Relaxed structures: amorphous B56H33Si11 at 1.923 g/cm³

A learned potential made each cell by melting and quenching, and DFT then relaxed it at 0 K.

A cell of the glass, at a fixed density (B73H43Si14), relaxed in r2SCAN+rVV10:
130
Lattice="10.1909 0 0 0 10.1909 0 0 0 10.1909" pbc="T T T"
H 2.463 7.019 0.022
B 3.053 0.805 0.086
H 1.581 4.245 0.098
B 4.649 8.394 0.123
B 7.932 3.96 0.163
H 7.536 6.668 0.275
H 0.585 6.872 0.375
B 9.853 0.353 0.673
B 9.386 4.865 0.672
H 4.926 5.621 0.746
H 3.009 3.418 0.817
B 3.407 9.316 0.789
H 0.852 9.86 0.785
H 2.754 1.624 0.866
H 5.204 7.71 0.917
B 8.313 9.824 0.955
Si 6.462 0.364 1.118
B 10.065 2.015 1.062
Si 6.619 2.696 1.201
H 0.946 2.301 1.494
H 9.476 7.089 1.5
B 3.464 3.834 1.83
H 9.661 5.006 1.831
B 4.579 5.154 1.775
H 2.187 6.006 1.802
B 8.877 0.936 2.043
Si 8.712 8.219 1.983
H 3.362 9.239 1.972
Si 8.647 2.975 2.221
H 6.9 5.579 2.235
H 1.26 8.089 2.172
B 5.221 3.561 2.27
B 2.969 5.358 2.418
H 3.67 1.523 2.523
B 3.851 2.624 2.927
B 5.881 5.109 2.879
H 4.376 7.359 2.851
H 1.405 3.466 3.136
B 4.319 6.215 3.192
B 0.927 8.661 3.161
Si 6.281 9.127 3.2
B 2.528 3.836 3.315
Si 7.125 6.895 3.372
H 1.216 1.048 3.627
B 9.449 9.043 3.61
H 2.872 0.164 3.744
B 8.985 0.62 3.741
H 5.801 1.611 3.711
B 5.266 2.66 3.831
B 1.756 9.998 3.917
H 1.788 6.212 4.13
B 2.746 5.531 4.195
B 6.321 4.09 4.308
B 0.169 7.684 4.343
B 7.918 9.449 4.307
Si 8.431 3.703 4.427
B 5.724 5.798 4.368
Si 9.126 6.069 4.432
H 5.072 8.995 4.352
B 0.387 0.814 4.583
B 3.656 2.706 4.705
B 1.665 8.465 4.738
H 2.721 7.968 4.899
H 3.212 1.65 4.988
B 4.287 6.328 5.005
B 7.781 0.797 5.051
H 6.729 1.287 5.08
B 9.245 1.809 5.066
B 2.486 4.019 5.132
B 9.011 8.348 5.291
B 5.325 3.225 5.455
H 1.409 3.707 5.54
H 8.373 7.265 5.613
Si 4.977 8.029 5.789
B 1.303 9.833 5.849
B 5.152 4.973 5.854
B 3.227 5.376 5.9
H 6.396 7.72 5.946
B 0.468 8.241 5.917
B 7.977 9.574 6.04
B 3.843 3.73 6.116
H 9.767 5.678 6.135
H 5.938 2.553 6.221
B 0.224 1.094 6.267
B 8.73 0.843 6.514
H 4.08 1.156 6.493
H 7.766 3.749 6.535
B 9.671 9.52 6.599
H 0.703 7.426 6.729
H 5.719 5.313 6.83
H 7.159 9.193 6.796
H 3.701 3.21 7.171
B 2.4 9.776 7.247
B 9.434 5.431 7.296
B 3.832 0.473 7.413
Si 2.207 6.177 7.436
B 4.32 8.918 7.429
B 8.246 4.229 7.514
H 7.112 6.586 7.456
H 6.305 0.722 7.934
Si 0.797 2.01 7.947
B 7.904 5.91 8.018
B 2.757 8.02 8.014
B 9.997 3.833 8.201
B 5.245 0.143 8.32
Si 8.059 1.284 8.304
B 0.53 5.534 8.36
Si 9.788 8.73 8.412
B 9.356 6.731 8.517
B 1.589 9.065 8.631
B 2.301 0.681 8.676
B 4.31 7.664 8.712
H 6.003 4.505 8.849
H 6.697 8.401 8.837
B 8.246 3.174 8.857
B 7.191 4.591 8.9
B 5.561 8.739 8.895
B 4.196 1.213 9.117
H 4.601 2.339 9.126
Si 2.963 4.481 9.053
B 3.387 6.414 9.138
B 9.825 1.432 9.547
B 8.869 10.114 9.549
B 0.517 4.505 9.755
B 8.205 5.897 9.844
B 2.816 8.155 9.788
B 10.124 6.127 9.919
B 9.527 3.276 10.047
B 1.956 9.76 10.143
B 4.962 10.089 10.073

A cell of the glass, at a fixed density (B73H43Si15), relaxed in r2SCAN+rVV10:
131
Lattice="10.2682 0 0 0 10.2682 0 0 0 10.2682" pbc="T T T"
B 9.429 2.702 0.067
H 7.337 4.859 0.072
H 2.412 6.903 0.131
B 0.042 10.087 0.19
B 2.873 0.5 0.292
B 0.17 1.435 0.346
B 1.518 7.638 0.409
H 9.75 5.046 0.479
B 6.326 7.249 0.475
Si 3.771 8.934 0.453
Si 4.69 3.151 0.617
B 10.24 3.992 0.646
H 2.552 4.518 0.552
B 5.084 6.032 0.594
B 1.645 9.408 0.578
B 1.805 1.917 0.681
B 1.703 3.732 0.829
B 6.813 5.462 0.955
Si 5.899 1.211 1.084
B 3.385 1.827 1.342
B 4.897 7.601 1.318
B 9.061 7.8 1.291
B 9.18 9.541 1.433
B 4.155 0.354 1.625
B 5.215 4.729 1.633
B 7.622 7.012 1.637
B 0.364 7.147 1.64
B 9.692 2.563 1.792
B 6.41 8.26 1.925
B 0.602 9.915 1.888
B 1.467 8.421 2.004
B 0.806 1.264 2.091
Si 7.392 10.078 2.121
H 8.585 2.457 2.191
B 0.731 3.861 2.249
B 2.038 2.646 2.29
B 4.355 6.138 2.382
B 7.734 5.613 2.51
H 3.158 6.04 2.482
H 7.029 3.212 2.571
B 6.622 4.312 2.568
B 10.067 8.548 2.563
H 8.864 5.095 2.676
Si 0.189 5.618 2.76
B 5.068 7.712 3.021
B 0.521 2.427 3.149
B 6.992 7.085 3.318
Si 4.343 9.662 3.345
B 5.176 4.803 3.375
Si 2.599 8.079 3.536
H 5.766 2.36 3.944
B 6.72 5.354 3.918
H 4.48 4.012 3.974
H 7.74 7.655 4.026
B 7.153 0.314 4.097
H 8.62 2.347 4.089
Si 2.305 3.35 4.124
B 5.411 6.455 4.057
H 0.379 2.222 4.319
Si 9.903 8.954 4.496
B 0.333 5.9 4.637
B 8.068 1.598 4.801
B 6.268 1.718 4.803
B 5.639 10.243 4.768
H 7.212 4.919 4.924
B 1.78 6.819 4.868
H 9.702 3.651 5.076
H 4.025 1.429 5.228
Si 1.789 9.604 5.218
B 8.512 10.198 5.157
B 1.824 4.946 5.324
H 7.017 8.166 5.52
Si 2.506 1.511 5.64
B 0.02 4.523 5.591
B 0.184 7.364 5.552
B 6.977 9.343 5.624
B 9.485 6.025 5.949
Si 4.752 6.843 5.893
B 4.945 1.115 6.024
H 5.368 3.725 5.984
B 2.866 6.386 6.111
H 4.522 8.554 6.108
H 8.032 3.613 6.18
B 5.311 9.576 6.24
B 8.791 1.208 6.325
B 7.53 2.467 6.265
B 5.809 2.67 6.317
B 1.652 7.657 6.424
H 9.884 1.613 6.562
Si 7.764 5.404 6.714
B 1.112 4.092 6.836
B 8.219 9.896 6.804
H 1.142 2.927 6.979
H 2.57 1.713 7.086
B 2.569 4.982 7.079
H 5.573 6.767 7.119
H 0.726 0.079 7.191
B 9.993 5.018 7.241
B 0.251 6.758 7.282
H 8.912 9.082 7.312
H 3.521 4.384 7.473
B 4.961 0.176 7.612
B 5.027 1.923 7.623
B 6.591 9.718 7.556
B 2.195 6.61 7.681
B 7.825 0.987 7.833
B 6.667 2.442 7.821
H 9.053 4.587 7.933
Si 1.505 9.263 7.872
H 9.841 7.428 7.955
H 4.076 2.441 8.08
B 1.161 5.322 8.109
H 6.654 8.735 8.21
B 6.201 0.933 8.489
H 6.927 3.371 8.512
H 2.868 7.066 8.538
H 1.244 2.872 8.747
H 8.553 0.982 8.766
Si 3.458 9.985 8.761
H 1.163 5.139 9.259
H 8.289 8.909 9.365
H 4.583 3.542 9.474
H 9.733 6.373 9.625
B 0.616 8.72 9.566
H 6.196 0.674 9.708
H 6.548 7.637 9.65
H 8.372 2.73 9.821
H 4.49 5.815 9.849
B 0.847 2.857 9.852
B 9.202 8.805 10.103
B 10.083 7.304 10.238

A cell of the glass, at a fixed density (B73H43Si14), relaxed in r2SCAN+rVV10:
130
Lattice="10.1909 0 0 0 10.1909 0 0 0 10.1909" pbc="T T T"
B 2.18 5.98 0.016
Si 0.908 0.52 0.198
B 1.404 2.474 0.183
B 0.164 3.898 0.172
B 6.63 6.678 0.159
H 4.803 4.641 0.342
B 2.65 7.59 0.303
B 9.273 8.149 0.386
H 5.685 9.737 0.449
H 9.238 3.705 0.516
H 3.899 7.623 0.59
B 2.335 9.297 0.655
B 8.151 9.59 0.699
B 8.28 6.698 0.751
H 5.837 6.157 0.874
B 2.914 3.204 0.979
Si 6.716 3.214 1.085
B 0.952 5.198 1.057
H 0.053 8.116 1.06
B 7.364 8.094 1.088
B 2.644 4.843 1.411
B 1.374 3.608 1.538
H 8.55 6.091 1.724
H 8.213 10.16 1.737
H 7.326 1.519 1.779
H 0.324 5.834 1.819
Si 4.271 2.076 1.886
H 6.898 8.14 2.186
H 9.425 2.671 2.284
H 1.544 7.076 2.272
H 4.394 9.315 2.421
B 1.909 9.51 2.364
H 1.057 3.213 2.606
H 0.221 1.242 2.739
B 7.334 4.117 2.682
B 7.218 2.178 2.803
H 9.577 8.814 2.79
H 3.018 1.595 2.874
B 5.649 2.895 2.945
B 8.684 2.996 3.13
H 4.161 6.8 3.148
B 1.752 7.836 3.146
Si 3.76 5.108 3.154
B 3.521 9.214 3.231
B 0.913 0.469 3.301
B 0.447 9.018 3.262
B 2.622 0.546 3.359
H 9.585 5.321 3.513
B 5.621 4.481 3.559
H 5.786 0.433 3.704
B 8.69 4.58 3.763
H 7.154 6.54 3.788
B 6.169 1.533 3.921
B 7.123 5.36 3.945
B 3.397 7.498 3.868
H 8.497 0.663 4.329
B 8.011 1.739 4.367
B 0.562 8.051 4.628
B 4.317 8.666 4.732
H 5.503 8.69 4.723
B 1.667 0.967 4.801
B 5.382 3.151 4.834
B 9.14 3.159 4.783
H 9.709 7.481 4.802
B 3.426 0.143 4.892
Si 1.772 6.58 4.856
B 0.517 9.805 4.917
H 4.229 2.988 5.135
H 4.223 0.954 5.177
Si 2.47 4.452 5.175
B 6.041 4.808 5.179
Si 0.851 2.767 5.424
B 7.89 4.46 5.398
H 9.705 10.04 5.481
B 6.506 1.887 5.554
B 3.439 7.466 5.609
H 5.47 5.653 5.778
B 8.029 2.669 5.959
B 1.978 10.028 6.021
B 6.524 3.491 6.144
B 1.763 8.24 6.052
B 3.381 9.075 6.13
H 8.469 8.533 6.161
H 6.16 1.013 6.284
H 4.021 6.701 6.303
H 7.999 5.257 6.369
H 6.198 7.475 6.512
Si 9.504 5.813 6.639
H 3.548 2.077 6.992
H 8.504 2.278 6.98
H 3.983 9.222 7.165
H 9.319 0.366 7.347
B 2.581 4.519 7.328
B 8.233 8.424 7.322
B 1.237 3.091 7.421
B 6.78 7.638 7.529
H 6.074 9.956 7.66
B 2.938 2.78 7.757
H 9.47 4.572 7.794
Si 5.825 3.576 7.912
Si 1.124 7.742 7.853
Si 2.131 0.12 7.979
B 8.341 6.742 8.029
B 8.811 9.812 8.118
H 5.89 5.46 8.217
B 0.446 4.462 8.27
B 6.866 9.29 8.251
B 3.95 4.023 8.425
B 1.613 5.813 8.374
B 6.62 6.351 8.637
B 9.532 8.255 8.623
B 1.766 1.969 8.727
B 3.278 5.557 8.681
H 9.473 2.259 8.789
B 0.312 2.842 8.895
Si 4.068 7.382 9.032
B 5.972 7.872 9.104
B 2.407 8.701 9.203
Si 6.72 1.96 9.319
B 7.764 0.215 9.391
B 3.282 2.713 9.491
H 8.039 4.598 9.452
B 7.942 5.779 9.509
B 9.346 6.706 9.567
B 0.462 5.617 9.654
B 9.403 9.761 9.717
B 3.338 10.009 9.679
Si 4.584 1.259 9.968
B 6.636 9.249 10.099
B 3.671 4.462 10.152

A cell of the glass, at a fixed density (B73H43Si14), relaxed in r2SCAN+rVV10:
130
Lattice="10.1909 0 0 0 10.1909 0 0 0 10.1909" pbc="T T T"
B 5.926 0.031 0.007
B 8.878 4.665 0.045
B 1.651 5.739 0.233
B 4.263 0.647 0.276
H 1.173 8.263 0.341
H 3.521 8.371 0.332
H 7.992 1.818 0.426
H 8.096 9.136 0.413
B 5.58 1.719 0.548
B 1.544 3.946 0.466
H 5.958 7.681 0.663
H 9.729 2.361 0.835
H 7.229 6.393 0.79
B 0.807 7.247 0.83
B 7.115 1.178 0.856
H 1.902 0.476 1.019
B 9.956 3.507 1.012
B 8.304 5.977 1.012
B 4.027 9.183 1.027
B 7.233 9.652 1.009
B 5.804 8.755 1.12
Si 3.969 3.701 1.211
B 3.015 0.38 1.431
H 5.67 5.722 1.359
B 9.44 7.18 1.47
H 8.91 8.214 1.595
B 4.161 1.807 1.711
B 2.306 4.832 1.697
B 8.525 4.452 1.751
B 1.915 6.468 1.85
H 2.868 7.116 2.075
B 6.265 1.87 2.241
B 1.146 3.665 2.176
B 5.283 5.148 2.321
B 7.516 0.494 2.365
B 4.896 8.719 2.544
B 9.183 5.875 2.617
B 0.473 6.927 2.628
H 8.62 0.687 2.746
H 1.578 2.711 2.717
Si 6.933 3.709 2.656
B 9.866 4.179 2.738
B 6.64 9.189 2.657
B 3.365 9.436 2.716
B 3.711 4.857 2.781
H 4.833 7.477 2.901
B 3.383 0.955 3.016
B 1.138 5.278 2.999
H 2.532 8.756 3.207
H 7.219 8.379 3.329
B 4.901 1.601 3.375
B 6.237 0.566 3.506
B 4.709 6.21 3.517
H 0.54 7.745 3.503
H 2.516 1.489 3.571
H 3.5 4.128 3.687
B 6.183 5.226 3.832
B 4.605 10.062 3.79
H 7.873 2.769 3.946
Si 7.907 6.204 4.04
H 1.294 10.15 4.004
H 1.5 5.245 4.138
H 4.839 2.421 4.25
H 9.02 10.017 4.221
Si 9.341 3.152 4.34
H 6.968 0.826 4.495
B 0.989 0.275 5.095
B 4.27 6.47 5.107
B 9.511 0.08 5.258
H 2.784 2.133 5.316
H 2.942 4.293 5.446
B 5.421 5.176 5.373
B 0.022 1.771 5.512
Si 4.521 9.617 5.719
B 1.87 1.587 5.828
Si 8.393 4.694 5.83
Si 8.018 7.531 5.85
B 3.756 5.004 5.936
Si 6.77 1.565 5.992
Si 1.123 7.145 6.182
B 4.544 7.738 6.312
B 0.51 9.137 6.288
B 3.123 6.606 6.383
B 6.181 6.863 6.425
H 2.948 9.467 6.402
B 8.89 9.276 6.47
B 1.96 10.187 6.494
B 8.541 0.904 6.553
B 6.664 3.445 6.573
B 9.745 6.033 6.745
B 4.979 4.191 6.827
B 5.375 0.622 6.944
B 0.93 2.524 6.898
H 1.353 3.732 6.945
B 6.451 5.159 6.88
B 9.529 2.353 7.19
B 1.963 1.323 7.545
Si 4.688 2.276 7.599
H 6.95 3.014 7.686
B 3.757 5.391 7.741
Si 10.042 4.238 7.78
B 3.738 7.326 7.837
B 5.471 7.749 7.858
B 9.814 8.976 7.898
B 8.294 9.902 7.982
H 2.922 1.766 8.148
B 1.127 10.026 8.14
B 6.43 6.359 8.178
B 8.796 1.343 8.282
H 2.925 4.738 8.286
Si 6.267 9.599 8.33
B 5.501 4.935 8.377
Si 9.554 7.097 8.363
H 2.967 7.997 8.439
B 0.424 1.543 8.452
H 7.481 6.574 8.737
H 8.043 2.009 8.895
B 4.813 6.431 8.876
H 1.876 9.519 8.91
B 9.731 0.043 9.015
H 0.699 2.134 9.42
H 8.088 4.294 9.407
H 3.69 0.859 9.452
Si 5.228 3.355 9.565
H 2.376 6.101 9.578
B 0.297 4.624 9.743
H 2.175 3.138 10.049
H 4.555 6.512 10.026
B 9.715 6.276 10.129
H 9.822 10.102 10.187

A cell of the glass, at a fixed density (B73H43Si15), relaxed in r2SCAN+rVV10:
131
Lattice="10.2682 0 0 0 10.2682 0 0 0 10.2682" pbc="T T T"
B 8.072 3.369 0.013
B 1.867 3.335 0.079
B 3.656 1.016 0.179
Si 10.239 5.709 0.344
H 4.419 3.44 0.44
H 7.654 7.274 0.397
B 0.188 0.604 0.488
B 3.482 2.738 0.539
H 1.453 8.42 0.603
Si 7.024 0.369 0.852
B 5.615 5.681 0.905
B 9.428 3.914 0.975
B 5.112 7.379 0.981
B 1.386 9.521 1.023
B 0.44 2.783 1.085
B 6.83 6.952 1.175
B 2.754 0.226 1.39
H 3.053 5.838 1.445
B 7.807 3.827 1.658
B 3.699 1.607 1.796
B 4.141 6.12 1.799
B 2.388 2.975 1.894
B 10.026 1.431 2.033
B 6.948 5.414 2.107
H 6.419 9.371 2.078
B 0.107 10.016 2.081
B 6.083 8.168 2.183
H 8.843 1.664 2.317
H 9.482 9.247 2.293
H 4.728 1.583 2.404
Si 7.126 2.109 2.504
H 2.734 3.92 2.517
B 5.276 4.921 2.5
Si 9.945 6.211 2.627
B 4.439 7.676 2.584
B 0.935 2.416 2.729
H 5 3.78 2.662
B 1.77 9.88 2.65
B 8.596 4.731 2.806
H 3.619 8.479 2.775
B 2.367 1.35 2.915
B 7.207 7.028 2.883
H 1.162 5.219 3.047
B 0.777 0.835 3.336
H 8.223 7.459 3.328
H 2.182 9.095 3.418
H 0.563 3.243 3.462
B 4.541 6.149 3.516
B 6.242 5.782 3.691
B 5.716 7.418 3.729
H 2.959 1.358 3.935
H 7.331 9.346 4.132
H 4.809 10.015 4.15
H 9.148 1.104 4.228
B 0.221 7.199 4.239
B 1.142 5.624 4.251
B 1.79 7.246 4.431
H 0.583 0.78 4.494
B 6.659 1.716 4.471
H 2.274 3.412 4.619
H 4.06 2.513 4.694
H 10.013 3.713 4.697
H 6.637 5.329 4.719
Si 8.555 4.341 4.806
H 5.618 8.09 4.799
B 5.46 0.388 4.912
Si 3.152 5.902 4.913
B 7.1 10.209 4.908
B 8.352 1.112 5.065
H 0.92 9.431 5.132
B 4.916 1.972 5.295
B 1.888 4.305 5.293
B 0.179 4.667 5.437
B 0.924 8.293 5.422
B 7.789 2.687 5.62
H 5.885 4.207 5.718
H 3.442 8.553 5.711
B 6.173 3.062 5.832
B 2.624 7.679 5.803
B 9.716 7.493 5.875
B 9.302 5.767 6.21
Si 6.253 7.356 6.212
B 8.152 10.14 6.326
B 8.137 7.045 6.412
B 4.719 0.725 6.498
B 6.3 10.058 6.471
B 8.698 1.527 6.665
B 0.972 3.714 6.665
H 3.689 0.197 6.784
B 8.785 8.64 6.897
H 5.971 8.898 6.852
B 5.136 2.317 6.965
B 2.413 4.647 6.988
B 2.977 6.468 6.963
H 1.292 0.795 7.145
Si 0.358 1.929 7.055
B 0.248 8.495 7.185
H 0.8 9.532 7.224
B 7.014 2.51 7.313
B 7.531 0.804 7.673
Si 3.798 3.495 7.715
B 5.888 0.993 7.83
B 8.505 5.711 7.794
B 10.24 5.859 7.771
Si 4.692 6.762 7.834
B 1.698 6.039 7.975
B 0.996 4.586 8.099
B 8.015 7.428 8.134
H 2.905 2.104 8.275
B 0.563 7.396 8.448
Si 7.447 4.076 8.507
H 6.965 7.691 8.64
B 9.385 8.389 8.589
H 8.1 0.561 8.777
H 0.173 2.12 8.821
H 1.916 9.953 9.04
H 4.258 4.149 9.067
B 9.348 6.67 9.055
Si 5.571 5.129 9.233
H 1.378 7.58 9.298
B 2.613 2.009 9.488
Si 5.272 0.24 9.595
Si 4.522 8.301 9.574
H 3.054 8.432 9.553
B 1.647 4.937 9.713
B 0.93 1.937 9.809
H 2.667 5.603 9.801
H 9.242 3.662 9.881
Si 8.951 9.883 9.9
B 1.904 0.433 9.962
H 7.899 2.101 10.193

A cell of the glass, at a fixed density (B73H43Si14), relaxed in r2SCAN+rVV10:
130
Lattice="10.1909 0 0 0 10.1909 0 0 0 10.1909" pbc="T T T"
H 0.511 8.101 0.017
Si 4.355 2.589 0.132
Si 2.209 0.365 0.293
B 2.397 5.227 0.27
H 3.694 1.016 0.378
H 3.316 5.937 0.416
B 10.007 2.606 0.529
Si 9.094 0.781 0.73
H 4.691 7.135 0.707
Si 6.726 0.853 0.842
H 7.27 3.406 0.771
H 5.233 5.134 0.808
H 7.432 8.199 0.885
H 5.671 9.715 0.92
B 0.828 5.396 1.067
B 0.581 8.176 1.2
H 3.007 7.443 1.251
B 2.051 4.09 1.548
H 8.593 7.048 1.535
B 1.205 2.518 1.592
B 0.244 3.934 1.626
B 6.687 3.375 1.815
B 5.435 4.59 1.835
B 1.541 9.455 1.802
B 9.937 9.521 1.842
B 4.983 2.94 1.912
B 2.202 7.774 2.033
B 0.706 6.733 2.069
B 9.366 7.656 2.19
B 6.156 1.855 2.436
H 3.894 9.683 2.55
H 9.767 4.044 2.699
H 7.583 9.532 2.652
H 7.851 5.303 2.818
Si 3.65 4.224 2.856
H 5.458 6.78 2.941
B 2.842 9.251 2.911
B 8.676 9.173 2.978
B 6.897 4.622 3.053
H 8.577 2.521 3.189
B 7.433 2.822 3.247
B 5.385 5.629 3.226
B 9.953 0.06 3.449
H 3.856 1.226 3.415
Si 0.86 1.717 3.389
B 1.769 6.633 3.36
B 4.621 2.127 3.486
H 2.246 5.55 3.488
B 1.53 10.121 3.487
B 0.02 6.732 3.759
B 2.898 7.769 3.793
B 8.75 7.722 3.895
B 6.408 1.745 4.095
H 7.723 7.178 4.101
H 3.971 7.393 4.073
Si 9.947 4.844 4.262
B 6.192 5.117 4.639
B 2.38 9.14 4.59
B 9.104 9.279 4.643
B 4.422 5.052 4.652
B 3.924 3.376 4.759
B 6.786 3.378 4.85
B 1.525 7.58 4.896
B 0.637 9.351 4.918
Si 5.615 0.256 5.09
B 5.28 2.419 5.113
B 9.94 7.838 5.141
H 3.686 5.813 5.202
H 6.847 5.925 5.187
B 1 2.364 5.256
B 1.195 4.131 5.433
H 8.367 9.768 5.426
H 8.605 1.512 5.466
B 2.577 3.067 5.698
H 7.598 3.348 5.69
B 9.786 3.583 5.692
B 5.355 4.018 5.65
H 1.848 7.02 5.907
H 5.057 7.238 5.907
Si 3.402 10.014 5.976
H 5.016 1.626 6.073
B 9.484 1.993 6.097
H 9.675 7.459 6.226
H 7.789 8.187 6.233
B 2.396 1.467 6.349
Si 0.699 0.548 6.438
H 6.536 10.175 6.42
H 5.369 4.162 6.825
B 0.132 4.702 6.836
H 9.889 5.802 6.759
Si 2.347 4.613 6.973
B 5.386 7.533 7.008
H 7.272 5.526 7.112
B 7.123 8.038 7.177
B 6.021 9.276 7.228
B 2.916 2.632 7.398
B 9.264 3.344 7.352
B 4.318 9.146 7.515
H 4.068 2.709 7.715
B 6.833 6.435 7.721
B 9.528 1.621 7.773
H 8.192 3.669 7.752
H 2.969 7.141 8.227
B 4.076 7.572 8.314
B 0.535 4.27 8.447
H 4.691 5.279 8.456
B 5.233 6.34 8.452
B 5.273 10.142 8.527
B 1.838 3.065 8.646
B 7.126 9.171 8.626
Si 8.105 0.699 8.745
B 7.849 7.471 8.669
H 9.024 7.345 8.753
Si 0.399 0.204 8.882
Si 5.967 1.781 8.938
B 2.187 4.73 8.884
B 0.139 2.672 8.97
H 0.634 6.663 9.064
B 4.195 9.046 9.213
B 6.689 6.437 9.415
B 0.878 5.618 9.549
H 3.14 9.202 9.831
B 5.177 7.473 9.88
B 5.753 9.207 9.932
B 6.926 8.038 10.031
B 1.409 2.142 10.072
B 2.662 3.509 10.098
H 8.7 4.78 10.065
H 6.989 5.525 10.097
B 9.819 4.423 10.165
